Relaxed point defects in Sr5Mo2N7 (P-1)

Each is one defect in a periodic cell, named by the atoms that it adds and removes. Nearby atoms may have rearranged, and its site needn't be the most stable one. Unless it was free, the lattice is the bulk crystal's, which may come from another functional.

One interstitial N atom (Mo8N29Sr20, charge -2, atomic moments summing to 0.7 μB), loosely relaxed in r2SCAN:
57
Lattice="-1.0329 5.2986 -8.3477 5.345 -3.9435 -8.3931 -6.5275 -9.2768 0.0222" pbc="T T T"
Sr 3.347 -1.084 -13.758
Sr -1.12 -4.313 -13.152
Mo 0.795 0.948 -13.178
N 1.235 -3.056 -13.102
N 0.034 -6.59 -12.871
N -3.329 -5.36 -12.211
Sr -2.217 -7.6 -11.876
N -2.565 -2.564 -11.799
N 1.942 0.392 -11.802
Mo 2.419 -3.504 -11.697
N 3.962 -2.434 -11.698
Sr -0.247 -1.508 -11.094
Sr 1.215 -6.561 -10.527
Sr 1.181 2.77 -10.474
N -4.926 -3.65 -10.194
N 1.628 -3.272 -10.039
Sr -3.407 -0.828 -9.879
N -1.065 -8.824 -9.839
Sr 2.94 -0.853 -9.771
N -1.146 0.554 -9.773
Sr -2.676 -4.276 -8.917
N -1.437 -2.131 -8.926
N -3.39 -6.984 -8.778
Sr 3.713 -4.363 -8.839
N 2.991 -6.934 -8.695
N -0.552 -5.894 -8.672
Mo -1.624 -7.381 -8.572
N -0.537 3.352 -8.594
Mo -1.61 1.825 -8.519
Mo -0.571 -9.853 -8.155
N -1.659 -11.335 -8.049
Sr -5.937 -3.689 -7.865
N -5.191 -1.043 -7.943
N 1.262 -0.728 -7.872
Sr 0.389 -3.602 -7.762
Mo -0.572 -0.764 -7.838
N -1.1 -8.385 -6.891
Sr -5.192 -7.273 -6.94
Sr 1.287 -7.043 -6.832
N -1.202 0.946 -6.833
N 2.735 -4.36 -6.47
N -3.758 -4.335 -6.542
N -0.966 -1.891 -6.31
Sr -3.487 -10.832 -6.161
Sr -3.384 -1.394 -6.057
Sr -2.115 -6.485 -5.438
N -6.184 -5.441 -5.027
N 0.286 -5.409 -5.032
N -4.145 -8.388 -4.862
Mo -4.677 -4.338 -4.92
Sr -0.037 -0.366 -4.674
N 1.256 -2.654 -4.434
Sr -1.214 -3.44 -4.23
N -3.515 -4.91 -3.57
Mo -3.002 -8.974 -3.498
N -2.33 -1.296 -3.477
Sr -5.538 -6.823 -2.931

Sr in place of one Mo atom (Mo7N28Sr21, charge -2), loosely relaxed in r2SCAN:
56
Lattice="-1.0329 5.2986 -8.3477 5.345 -3.9435 -8.3931 -6.5275 -9.2768 0.0222" pbc="T T T"
Sr 3.416 -1.145 -13.743
Mo 0.711 0.976 -13.267
N 1.331 -3.062 -13.209
N 0.028 -6.585 -12.935
N -3.295 -5.313 -12.377
Sr -2.266 -7.563 -12.079
Sr -0.835 -4.402 -11.971
Mo 2.499 -3.628 -11.855
N 1.92 0.41 -11.944
N 3.982 -2.502 -11.674
N -2.569 -2.566 -11.532
Sr 0.016 -1.381 -11.215
Sr 1.241 -6.56 -10.57
Sr 1.197 2.827 -10.559
N -5.196 -3.846 -10.518
N 1.494 -3.678 -10.295
N -1.208 -8.503 -9.89
Sr -3.354 -0.7 -9.8
N -0.926 0.469 -9.758
Sr 3.184 -0.795 -9.736
N -0.94 -5.422 -9.629
Mo -1.66 -6.992 -8.887
N -3.495 -6.785 -8.851
Sr 3.708 -4.307 -8.916
Sr -3.053 -4.029 -8.882
N -0.514 3.374 -8.626
Mo -1.536 1.876 -8.495
N -1.914 -11.456 -8.156
N -4.841 -1.45 -8.167
Sr 0.356 -3.772 -8.052
N 1.275 -1.114 -8.074
Mo -0.453 -0.591 -8.098
N -1.522 -2.068 -8.023
Sr -6.088 -3.525 -7.949
Sr -0.469 -9.683 -7.477
N -0.897 -7.258 -7.233
Sr -5.099 -6.958 -6.908
Sr 1.488 -6.991 -6.777
N -0.959 0.878 -6.807
N 2.509 -4.499 -6.62
N -3.817 -4.497 -6.482
Sr 3.005 -1.692 -6.315
Sr -3.384 -1.565 -6.221
Sr -2.079 -6.356 -5.312
N -3.969 -8.357 -5.098
N -6.18 -5.485 -4.89
N 0.247 -5.399 -4.859
Mo -4.691 -4.36 -4.858
Sr 0.136 -0.256 -4.685
N 1.118 -2.618 -4.548
N -2.167 -1.37 -3.812
Mo -3.01 -8.97 -3.629
N -3.503 -4.846 -3.479
Sr -1.061 -3.578 -3.482
Sr -5.527 -6.73 -2.59
N -2.289 -3.11 -0.429

Sr in place of one Mo atom (Mo7N28Sr21, charge -4), loosely relaxed in r2SCAN:
56
Lattice="-1.0329 5.2986 -8.3477 5.345 -3.9435 -8.3931 -6.5275 -9.2768 0.0222" pbc="T T T"
Sr 3.296 -1.038 -13.75
N 1.308 -2.983 -13.29
Sr -1.039 -4.194 -13.098
N 0.012 -6.521 -12.914
N -3.32 -5.267 -12.241
Mo 2.39 -3.579 -11.873
Sr -2.2 -7.53 -11.791
Mo -3.992 -3.605 -11.746
N 2.364 0.344 -11.744
N 3.966 -2.567 -11.646
N -2.485 -2.525 -11.595
Sr -0.063 -1.26 -11.502
Sr 1.153 -6.404 -10.581
Sr 1.178 2.815 -10.458
N 1.441 -3.556 -10.281
N -4.865 -3.614 -10.092
N -1.095 -8.806 -9.812
Sr 2.944 -0.931 -9.843
Sr -3.443 -0.742 -9.814
N -0.831 0.468 -9.809
Sr 3.873 -4.366 -9.124
Sr -2.675 -4.283 -8.802
N -0.615 -5.898 -8.699
N -3.415 -6.928 -8.628
Mo -1.57 1.799 -8.556
Mo -1.664 -7.386 -8.52
N -0.486 3.313 -8.501
Mo -0.542 -9.838 -8.172
N -1.612 -11.319 -8.134
N -1.617 -2.054 -8.091
Mo -0.5 -0.598 -8.112
Sr 0.586 -3.691 -7.907
N -5.164 -1.034 -7.931
Sr -5.984 -3.664 -7.813
N 1.26 -0.97 -7.749
N 2.67 -4.787 -7.18
N -1.214 -8.467 -6.86
Sr 1.337 -6.866 -6.932
N -1.225 0.793 -6.852
Sr -5.205 -7.044 -6.83
N -3.809 -4.334 -6.538
Sr -3.223 -10.334 -6.271
Sr -3.311 -1.437 -6.197
Sr -2.109 -6.381 -5.404
N 0.044 -5.453 -5.12
N -6.191 -5.406 -5.016
Sr 1.977 -3.938 -5.037
Mo -4.702 -4.287 -4.893
N -4.075 -8.26 -4.78
Sr 0.003 -0.253 -4.764
N 0.77 -2.207 -3.941
N -2.416 -1.354 -3.832
N -3.626 -4.908 -3.513
Sr -1.08 -3.571 -3.533
Sr -5.568 -6.785 -2.929
N -2.261 -3.346 -0.784

Sr in place of one Mo atom (Mo7N28Sr21, charge -3, atomic moments summing to 0.7 μB), loosely relaxed in r2SCAN:
56
Lattice="-1.0329 5.2986 -8.3477 5.345 -3.9435 -8.3931 -6.5275 -9.2768 0.0222" pbc="T T T"
Sr 3.292 -1.049 -13.726
N 1.298 -3 -13.254
Sr -1.059 -4.205 -13.083
N 0.024 -6.517 -12.921
N -3.334 -5.255 -12.233
Mo 2.396 -3.599 -11.854
Sr -2.201 -7.522 -11.806
N 2.313 0.397 -11.758
N 3.959 -2.574 -11.63
N -2.498 -2.505 -11.591
Sr -0.061 -1.246 -11.524
Sr 1.139 -6.422 -10.583
Sr 1.218 2.769 -10.474
N 1.472 -3.606 -10.242
N -4.88 -3.605 -10.093
Sr 2.935 -0.902 -9.854
N -1.106 -8.803 -9.813
Sr -3.447 -0.743 -9.807
N -0.841 0.458 -9.789
Sr 3.866 -4.343 -9.119
Sr -2.694 -4.283 -8.808
N -0.621 -5.896 -8.698
N -3.423 -6.934 -8.629
Mo -1.561 1.824 -8.559
N -0.486 3.328 -8.553
Mo -1.67 -7.385 -8.522
Mo -0.557 -9.837 -8.169
N -1.634 -11.315 -8.118
N -1.598 -2.064 -8.075
Mo -0.491 -0.605 -8.106
Sr 0.552 -3.714 -7.908
N -5.173 -1.012 -7.926
Sr -5.987 -3.657 -7.811
N 1.258 -1.03 -7.768
N 2.77 -4.9 -7.092
N -1.214 -8.457 -6.859
Sr 1.313 -6.947 -6.909
N -1.167 0.804 -6.862
Sr -5.213 -7.016 -6.824
N -3.811 -4.335 -6.536
Sr -3.233 -10.27 -6.265
Sr -3.333 -1.469 -6.182
Sr -2.102 -6.371 -5.413
N 0.072 -5.43 -5.162
Sr 1.98 -3.906 -5.116
N -6.194 -5.398 -5.012
Mo -4.7 -4.287 -4.891
N -4.089 -8.248 -4.779
Sr -0.017 -0.259 -4.763
N 0.815 -2.224 -4.019
N -2.378 -1.361 -3.836
N -3.612 -4.896 -3.51
Sr -1.088 -3.584 -3.536
Mo -2.969 -8.887 -3.395
Sr -5.568 -6.774 -2.924
N -2.246 -3.277 -0.788

Sr in place of one N atom (Mo8N27Sr21, charge +1), relaxed in r2SCAN:
56
Lattice="-1.0329 5.2986 -8.3477 5.345 -3.9435 -8.3931 -6.5275 -9.2768 0.0222" pbc="T T T"
Sr -2.647 -7.52 -14.217
Sr 3.343 -1.311 -13.817
Mo 0.787 0.983 -13.361
N 1.34 -3.044 -13.3
Sr -1.012 -4.265 -13.094
N -0.08 -6.602 -12.893
N -3.286 -5.386 -12.427
N 2.112 0.569 -12.062
Mo 2.394 -3.681 -11.894
N -2.486 -2.59 -11.639
N 3.941 -2.626 -11.642
Sr -2.094 -7.458 -11.406
Sr -0.134 -1.518 -11.276
Sr 1.206 2.733 -10.658
Sr 1.191 -6.455 -10.578
N -4.848 -3.887 -10.27
N 1.416 -3.741 -10.318
Sr 2.981 -0.857 -9.945
N -0.965 0.484 -9.878
Sr -3.438 -0.79 -9.819
N -1.129 -8.945 -9.688
Sr 3.747 -4.348 -9.116
Sr -2.639 -4.327 -8.856
N -3.398 -7.015 -8.797
N -0.587 -5.959 -8.638
Mo -1.615 1.885 -8.616
Mo -1.652 -7.437 -8.449
N 1.238 -1.091 -8.182
Mo -0.53 -0.54 -8.2
Mo -0.599 -9.942 -8.073
Sr -5.816 -3.725 -8.118
N -1.634 -2.024 -8.086
Sr 0.497 -3.6 -7.951
N -5.226 -1.175 -8.036
N -1.663 -11.459 -7.949
Sr 1.317 -7.03 -6.93
N -0.87 0.948 -6.921
N -1.094 -8.481 -6.795
Sr -5.144 -7.034 -6.843
N 2.65 -4.378 -6.694
N -3.881 -4.423 -6.551
Sr -3.657 -10.486 -6.315
Sr -3.391 -1.577 -6.235
Sr -2.061 -6.42 -5.36
N 0.342 -5.453 -5.02
N -6.274 -5.406 -4.922
Mo -4.736 -4.341 -4.881
N -4.101 -8.341 -4.832
Sr -0.043 -0.388 -4.787
N 1.153 -2.626 -4.675
N -2.319 -1.42 -3.917
Mo -2.922 -9.022 -3.532
N -3.57 -4.921 -3.535
Sr -1.043 -3.586 -3.543
Sr -5.526 -6.865 -2.927
N -2.331 -3.105 -0.476

Sr in place of one N atom (Mo8N27Sr21, charge +3), loosely relaxed in r2SCAN:
56
Lattice="-1.0329 5.2986 -8.3477 5.345 -3.9435 -8.3931 -6.5275 -9.2768 0.0222" pbc="T T T"
Sr -2.619 -7.39 -14.146
Sr 3.296 -1.276 -13.75
N 1.341 -3.049 -13.26
Sr -1.014 -4.274 -13.084
N -0.066 -6.611 -12.918
N -3.301 -5.41 -12.413
N 2.096 0.586 -12.039
Mo 2.412 -3.679 -11.87
N -2.494 -2.606 -11.661
N 3.939 -2.595 -11.644
Sr -2.041 -7.461 -11.357
Sr -0.131 -1.532 -11.315
Sr 1.278 2.765 -10.667
Sr 1.214 -6.47 -10.564
N -4.862 -3.862 -10.278
N 1.456 -3.717 -10.277
Sr -3.475 -0.891 -9.867
Sr 2.975 -0.823 -9.938
N -1.112 0.507 -9.895
N -1.113 -8.972 -9.684
Sr 3.689 -4.249 -9.043
Sr -2.636 -4.371 -8.882
N -3.393 -7.054 -8.808
N -0.578 -5.992 -8.653
Mo -1.602 1.804 -8.621
Mo -1.641 -7.468 -8.452
N 1.198 -1.09 -8.173
Mo -0.541 -0.614 -8.207
Mo -0.577 -9.954 -8.067
Sr -5.778 -3.711 -8.095
N -1.643 -2.057 -8.1
N -5.203 -1.174 -8.014
N -1.628 -11.478 -7.942
Sr 0.468 -3.67 -7.929
N -0.926 1.041 -6.981
Sr 1.296 -7.079 -6.921
Sr -5.09 -7.035 -6.852
N -1.087 -8.502 -6.793
N 2.696 -4.259 -6.658
N -3.83 -4.432 -6.55
Sr -3.664 -10.506 -6.326
Sr -3.396 -1.572 -6.21
Sr -2.055 -6.47 -5.387
N 0.361 -5.439 -5.064
N -6.294 -5.392 -5.03
Mo 1.824 -4.281 -4.998
N -4.105 -8.364 -4.859
Mo -4.727 -4.352 -4.907
Sr -0.057 -0.369 -4.814
N 1.121 -2.617 -4.614
N -2.278 -1.422 -3.875
Sr -1.125 -3.652 -3.713
Mo -2.93 -9.028 -3.549
N -3.59 -4.93 -3.541
Sr -5.542 -6.864 -2.949
N -2.272 -2.956 -0.388

Sr in place of one N atom (Mo8N27Sr21, charge -1), loosely relaxed in r2SCAN:
56
Lattice="-1.0329 5.2986 -8.3477 5.345 -3.9435 -8.3931 -6.5275 -9.2768 0.0222" pbc="T T T"
N 0.028 -4.883 -16.168
Sr 3.308 -1.149 -13.72
Sr -1.126 -4.326 -13.278
N 1.256 -3.084 -13.158
Mo 0.708 0.917 -13.197
N -0.078 -6.546 -12.872
N -3.374 -5.173 -12.207
Sr -2.333 -7.531 -11.852
Mo 2.442 -3.713 -11.84
N -2.45 -2.391 -11.834
N 1.856 0.213 -11.846
N 3.995 -2.664 -11.732
Sr -0.138 -1.72 -11.275
Sr -5.494 -5.695 -10.714
Sr 1.079 -6.474 -10.565
N 1.645 -3.661 -10.15
N -4.849 -3.328 -10.213
Sr 3.157 -1.297 -9.856
N -1.185 -8.822 -9.834
Sr -3.573 -0.732 -9.696
Sr 1.151 1.016 -9.613
N -3.477 -6.805 -8.903
Sr -2.742 -4.271 -8.903
Sr 3.733 -4.519 -8.762
N -0.392 3.262 -8.7
Mo -1.73 -7.341 -8.59
N -0.611 -5.886 -8.618
Mo -1.622 1.833 -8.404
N -1.721 -2.085 -8.331
Mo -0.694 -9.814 -8.131
N 1.26 -0.996 -8.125
N -1.724 -11.366 -8.021
Sr 0.444 -3.605 -7.862
Mo -0.601 -0.639 -7.902
Sr -5.994 -3.587 -7.842
Sr 1.359 -7.138 -6.992
N -1.299 -8.379 -6.905
Sr -5.251 -6.909 -6.787
N -1.085 0.885 -6.705
N -3.881 -4.332 -6.552
N 2.583 -4.477 -6.516
Sr -3.537 -10.703 -6.198
Sr -3.316 -1.549 -6.206
Sr -2.097 -6.307 -5.511
N -6.271 -5.377 -4.962
N -4.129 -8.238 -4.874
N 0.216 -5.415 -4.93
Mo -4.752 -4.282 -4.888
Sr -0.055 -0.367 -4.828
N 1.144 -2.654 -4.485
N -2.291 -1.454 -3.864
N -3.595 -4.896 -3.566
Mo -2.916 -8.728 -3.539
Sr -1.218 -3.613 -3.49
Sr -5.535 -6.779 -2.946
N -2.348 -3.355 -0.735

Sr in place of one N atom (Mo8N27Sr21, charge +2, atomic moments summing to 0.6 μB), loosely relaxed in r2SCAN:
56
Lattice="-1.0329 5.2986 -8.3477 5.345 -3.9435 -8.3931 -6.5275 -9.2768 0.0222" pbc="T T T"
Sr -2.646 -7.453 -14.183
Sr 3.328 -1.302 -13.79
Mo 0.786 0.991 -13.354
N 1.342 -3.047 -13.279
Sr -1.017 -4.267 -13.091
N -0.075 -6.602 -12.904
N -3.298 -5.401 -12.428
N 2.112 0.587 -12.058
Mo 2.408 -3.679 -11.883
N -2.497 -2.603 -11.639
N 3.945 -2.61 -11.641
Sr -2.067 -7.46 -11.376
Sr -0.135 -1.526 -11.287
Sr 1.234 2.742 -10.658
Sr 1.196 -6.461 -10.569
N -4.865 -3.893 -10.28
N 1.443 -3.733 -10.295
Sr 2.976 -0.836 -9.945
N -0.997 0.486 -9.885
Sr -3.449 -0.809 -9.83
N -1.119 -8.954 -9.683
Sr 3.714 -4.309 -9.069
Sr -2.645 -4.339 -8.871
N -3.396 -7.035 -8.806
N -0.587 -5.967 -8.635
Mo -1.602 1.855 -8.624
Mo -1.647 -7.449 -8.448
N 1.219 -1.09 -8.181
Mo -0.535 -0.567 -8.203
Mo -0.589 -9.948 -8.069
Sr -5.803 -3.727 -8.109
N -1.638 -2.032 -8.089
N -5.218 -1.18 -8.023
N -1.652 -11.467 -7.949
Sr 0.484 -3.624 -7.935
Sr 1.309 -7.05 -6.932
Sr -5.127 -7.017 -6.856
N -0.884 0.983 -6.945
N -1.1 -8.494 -6.792
N 2.67 -4.362 -6.68
N -3.861 -4.423 -6.554
Sr -3.655 -10.475 -6.327
Sr -3.386 -1.567 -6.22
Sr -2.06 -6.446 -5.365
N 0.347 -5.451 -5.033
N -6.287 -5.39 -4.97
Mo -4.731 -4.341 -4.895
N -4.106 -8.347 -4.848
Sr -0.055 -0.378 -4.811
N 1.141 -2.624 -4.662
N -2.295 -1.421 -3.894
Sr -1.069 -3.616 -3.6
Mo -2.932 -9.029 -3.543
N -3.575 -4.918 -3.543
Sr -5.532 -6.857 -2.94
N -2.31 -3.086 -0.462

Mo in place of one Sr atom (Mo9N28Sr19, charge +2), loosely relaxed in r2SCAN:
56
Lattice="-1.0329 5.2986 -8.3477 5.345 -3.9435 -8.3931 -6.5275 -9.2768 0.0222" pbc="T T T"
N 0.01 -4.911 -16.157
Sr 3.371 -1.167 -13.838
N 1.403 -3.153 -13.306
Mo 0.844 0.9 -13.206
Sr -0.932 -4.223 -13.074
N 0.041 -6.546 -12.893
N -3.298 -5.127 -12.043
Mo 2.495 -3.671 -11.88
N 2.115 0.623 -11.928
Sr -2.137 -7.513 -11.836
N 3.971 -2.525 -11.772
N -2.337 -2.274 -11.463
Mo -0.953 -1.059 -11.302
Sr 1.309 2.932 -10.627
Sr 1.115 -6.406 -10.527
N 1.695 -3.862 -10.2
N -4.883 -3.441 -10.15
Sr 2.78 -0.948 -9.954
N -1.134 0.358 -10.012
N -1.116 -8.799 -9.794
Sr -3.778 -0.603 -9.681
Sr 3.785 -4.336 -8.89
N -3.448 -6.876 -8.807
Sr -2.656 -4.283 -8.825
N -0.52 3.315 -8.773
Mo -1.555 1.808 -8.719
Mo -1.716 -7.367 -8.516
N -0.599 -5.905 -8.511
Mo -0.458 -0.685 -8.296
Mo -0.717 -9.833 -8.108
N -1.756 -11.351 -8.05
Sr 0.602 -3.65 -7.951
N -1.537 -2.101 -7.999
N 1.258 -1.029 -7.855
Sr -5.983 -3.613 -7.779
N -1.01 0.831 -7.097
Sr 1.323 -7.177 -6.908
Sr -5.168 -7.053 -6.949
N -1.311 -8.439 -6.815
N 2.574 -4.709 -6.531
N -3.748 -4.348 -6.514
Sr -3.343 -1.519 -6.193
Sr -3.337 -10.605 -6.129
Sr -2.132 -6.36 -5.48
N -6.192 -5.399 -5.063
Mo -4.681 -4.306 -4.888
Sr 0.032 -0.382 -4.936
N -4.056 -8.283 -4.761
N 0.323 -5.621 -4.662
N 1.194 -2.698 -4.66
N -2.124 -1.363 -3.965
Sr -1.199 -3.573 -3.724
N -3.561 -4.895 -3.515
Mo -2.934 -8.756 -3.379
Sr -5.644 -6.8 -2.928
N -2.306 -3.17 -0.451

Mo in place of one Sr atom (Mo9N28Sr19, charge +4), loosely relaxed in r2SCAN:
56
Lattice="-1.0329 5.2986 -8.3477 5.345 -3.9435 -8.3931 -6.5275 -9.2768 0.0222" pbc="T T T"
N 0.051 -4.964 -16.064
Sr 3.41 -1.067 -13.911
N 1.66 -3.17 -13.585
Sr -0.927 -4.267 -13.179
Mo 0.772 0.85 -13.176
N 0.094 -6.628 -12.953
N -0.623 -0.52 -12.799
N -3.247 -5.138 -12.073
N 2.133 0.714 -11.995
Sr -2.107 -7.506 -11.856
Mo 2.252 -3.372 -11.908
N 3.777 -2.38 -11.681
N -2.308 -2.312 -11.368
Mo -0.716 -1.402 -11.108
N 0.721 -2.596 -10.829
Sr -5.209 -6.335 -10.638
Sr 1.023 -6.676 -10.538
N -4.869 -3.516 -10.148
N -1.012 0.234 -9.978
Sr 2.784 -0.65 -9.882
N -0.921 -8.732 -9.789
Sr -3.724 -0.708 -9.619
Sr 3.826 -4.395 -9.144
N -3.384 -7.031 -8.925
Sr -2.643 -4.324 -8.819
N -0.519 3.309 -8.786
Mo -1.484 1.752 -8.727
Mo -1.643 -7.392 -8.512
N -0.548 -5.892 -8.521
N -1.722 -11.368 -8.168
Mo -0.469 -0.721 -8.194
Mo -0.656 -9.869 -8.116
Sr 0.577 -3.632 -7.824
N -1.53 -2.143 -7.838
N 1.267 -1.048 -7.822
Sr -5.973 -3.661 -7.743
N -0.979 0.833 -7.056
Sr 1.395 -7.18 -7.013
Sr -5.061 -7.091 -6.949
N -1.31 -8.486 -6.82
N 2.444 -4.769 -6.539
N -3.716 -4.514 -6.519
Sr -3.301 -10.635 -6.144
Sr -3.332 -1.613 -6.082
Sr -2.005 -6.392 -5.41
N -6.149 -5.483 -5.037
Mo -4.635 -4.411 -4.901
Sr -0.013 -0.349 -4.865
N -4.064 -8.337 -4.743
N 1.002 -2.778 -4.652
N -3.498 -4.952 -3.497
Sr -1.248 -3.544 -3.515
Mo -2.916 -8.795 -3.374
N -2.486 -1.185 -3.314
Sr -5.643 -6.815 -2.896
N -2.22 -3.225 -0.582

Mo in place of one Sr atom (Mo9N28Sr19, charge -2, atomic moments summing to 1.7 μB), loosely relaxed in r2SCAN:
56
Lattice="-1.0329 5.2986 -8.3477 5.345 -3.9435 -8.3931 -6.5275 -9.2768 0.0222" pbc="T T T"
N 0.094 -4.748 -16.425
Sr 3.325 -1.138 -13.857
Mo 0.767 0.955 -13.275
N 1.474 -2.971 -13.194
N -0.157 -6.418 -12.842
Mo -1.505 -4.675 -12.394
N -3.312 -5.463 -12.173
Sr -2.263 -7.68 -11.937
N 1.878 0.351 -11.894
Mo 2.568 -3.608 -11.834
N -2.259 -2.779 -11.837
N 4.086 -2.529 -11.794
Sr -0.103 -1.671 -11.397
Sr 1.265 2.809 -10.599
Sr 1.015 -6.322 -10.535
N 1.725 -3.497 -10.152
N -4.795 -3.392 -10.154
N -1.22 -8.82 -9.91
Sr 2.921 -0.957 -9.857
Sr -3.496 -0.906 -9.878
N -1.094 0.405 -9.882
Sr -2.627 -4.277 -8.91
N -3.509 -6.816 -8.757
Sr 3.775 -4.321 -8.848
N 3.02 -6.911 -8.731
N -0.497 3.376 -8.729
Mo -1.752 -7.337 -8.617
Mo -1.593 1.889 -8.607
N -0.589 -5.927 -8.475
N -1.692 -11.335 -8.189
Mo -0.678 -9.782 -8.238
Mo -0.541 -0.577 -8.183
N -1.632 -2.04 -8.03
Sr -5.955 -3.584 -7.912
N 1.22 -0.998 -7.917
Sr 0.531 -3.636 -7.835
N -1.37 -8.452 -6.994
Sr 1.166 -7.343 -6.86
Sr -5.185 -7.041 -6.896
N -1.029 0.909 -6.935
N 2.755 -4.273 -6.533
N -3.825 -4.106 -6.523
Sr -3.275 -10.758 -6.198
Sr -3.536 -1.385 -6.141
Sr -2.035 -6.55 -5.435
N 0.293 -5.445 -5.112
N -6.159 -5.347 -5.085
Mo -4.715 -4.175 -4.893
Sr 0.04 -0.409 -4.908
N -4.164 -8.335 -4.832
N 1.123 -2.663 -4.533
N -2.213 -1.377 -3.868
Sr -1.139 -3.646 -3.615
Mo -3.012 -8.928 -3.491
N -3.539 -4.822 -3.546
Sr -5.523 -6.756 -2.975

Mo in place of one Sr atom (Mo9N28Sr19, charge -4), loosely relaxed in r2SCAN:
56
Lattice="-1.0329 5.2986 -8.3477 5.345 -3.9435 -8.3931 -6.5275 -9.2768 0.0222" pbc="T T T"
Sr 3.424 -1.187 -13.785
Sr -1.193 -4.352 -13.198
N 1.297 -3.083 -13.215
Mo 0.875 1.03 -13.106
N 0.008 -6.566 -12.894
N -3.336 -5.405 -12.336
N 1.985 0.081 -12.001
Sr -2.265 -7.603 -11.849
Mo 2.455 -3.662 -11.842
N 3.999 -2.586 -11.701
N -2.483 -2.563 -11.639
Sr -0.145 -1.518 -11.327
Mo -4.755 -5.869 -10.913
Sr 1.101 -6.441 -10.53
N -5.21 -3.934 -10.329
N 1.574 -3.641 -10.186
N -1.259 -8.849 -9.857
Sr 2.968 -0.966 -9.865
Sr -3.426 -0.813 -9.858
N -1.105 0.366 -9.716
N -3.497 -6.655 -9.564
Sr -2.747 -4.275 -8.917
N 2.93 -6.951 -8.773
Sr 3.702 -4.324 -8.77
Mo -1.773 -7.294 -8.621
N -0.69 -5.799 -8.523
Mo -1.674 1.837 -8.429
N -0.679 3.361 -8.338
Mo -0.633 -9.78 -8.206
N -1.702 -11.32 -8.077
N -1.654 -2.108 -8.089
Mo -0.539 -0.605 -8.079
Sr -5.997 -3.638 -7.964
N -5.234 -1.019 -8.039
N 1.246 -1.041 -7.987
Sr 0.461 -3.635 -7.821
Sr -5.044 -6.992 -7.154
N -1.218 -8.372 -6.936
Sr 1.219 -7.034 -6.854
N -1.085 0.743 -6.762
N -3.874 -4.397 -6.59
N 2.62 -4.175 -6.489
Sr -3.42 -10.724 -6.258
Sr -3.338 -1.512 -6.19
Sr -2.049 -6.333 -5.41
N -4.097 -8.267 -4.951
N -6.179 -5.452 -4.955
N 0.238 -5.211 -4.923
Mo -4.704 -4.325 -4.901
Sr 0.109 -0.361 -4.613
N 1.441 -2.522 -3.913
N -2.239 -1.411 -3.841
Mo -3.043 -8.888 -3.575
N -3.541 -4.877 -3.527
Sr -0.885 -3.514 -3.343
Sr -5.53 -6.778 -2.906

Mo in place of one Sr atom (Mo9N28Sr19, charge +1, atomic moments summing to 0.8 μB), loosely relaxed in r2SCAN:
56
Lattice="-1.0329 5.2986 -8.3477 5.345 -3.9435 -8.3931 -6.5275 -9.2768 0.0222" pbc="T T T"
N 0.022 -4.911 -16.199
Sr 3.365 -1.156 -13.824
N 1.405 -3.162 -13.313
Mo 0.816 0.89 -13.208
Sr -0.95 -4.212 -13.062
N 0.042 -6.545 -12.892
N -3.293 -5.166 -12.071
Mo 2.5 -3.672 -11.886
N 2.108 0.612 -11.941
Sr -2.15 -7.512 -11.836
N 3.977 -2.524 -11.769
N -2.353 -2.341 -11.519
Mo -0.971 -1.076 -11.228
Sr 1.292 2.93 -10.628
Sr 1.134 -6.42 -10.529
N 1.699 -3.871 -10.207
N -4.879 -3.482 -10.149
Sr 2.757 -0.944 -9.961
N -1.108 0.415 -9.985
N -1.127 -8.802 -9.8
Sr -3.709 -0.628 -9.715
Sr 3.772 -4.338 -8.869
N -3.447 -6.881 -8.81
Sr -2.66 -4.281 -8.838
Mo -1.546 1.832 -8.691
N -0.509 3.353 -8.741
Mo -1.714 -7.368 -8.519
N -0.599 -5.903 -8.529
Mo -0.463 -0.659 -8.285
Mo -0.709 -9.833 -8.116
N -1.747 -11.353 -8.046
Sr 0.586 -3.638 -7.97
N -1.557 -2.079 -8.02
Sr -5.975 -3.614 -7.799
N 1.257 -1.025 -7.848
N -0.996 0.853 -7.068
Sr 1.318 -7.149 -6.895
Sr -5.158 -7.049 -6.938
N -1.296 -8.438 -6.821
N 2.547 -4.699 -6.547
N -3.753 -4.352 -6.521
Sr -3.352 -1.518 -6.197
Sr -3.349 -10.638 -6.126
Sr -2.111 -6.364 -5.449
N -6.195 -5.398 -5.056
Mo -4.683 -4.304 -4.892
Sr 0.033 -0.389 -4.939
N -4.058 -8.29 -4.769
N 0.317 -5.6 -4.65
N 1.174 -2.686 -4.649
N -2.129 -1.367 -3.97
Sr -1.155 -3.576 -3.701
N -3.569 -4.887 -3.515
Mo -2.931 -8.783 -3.39
Sr -5.631 -6.799 -2.93
N -2.302 -3.143 -0.444
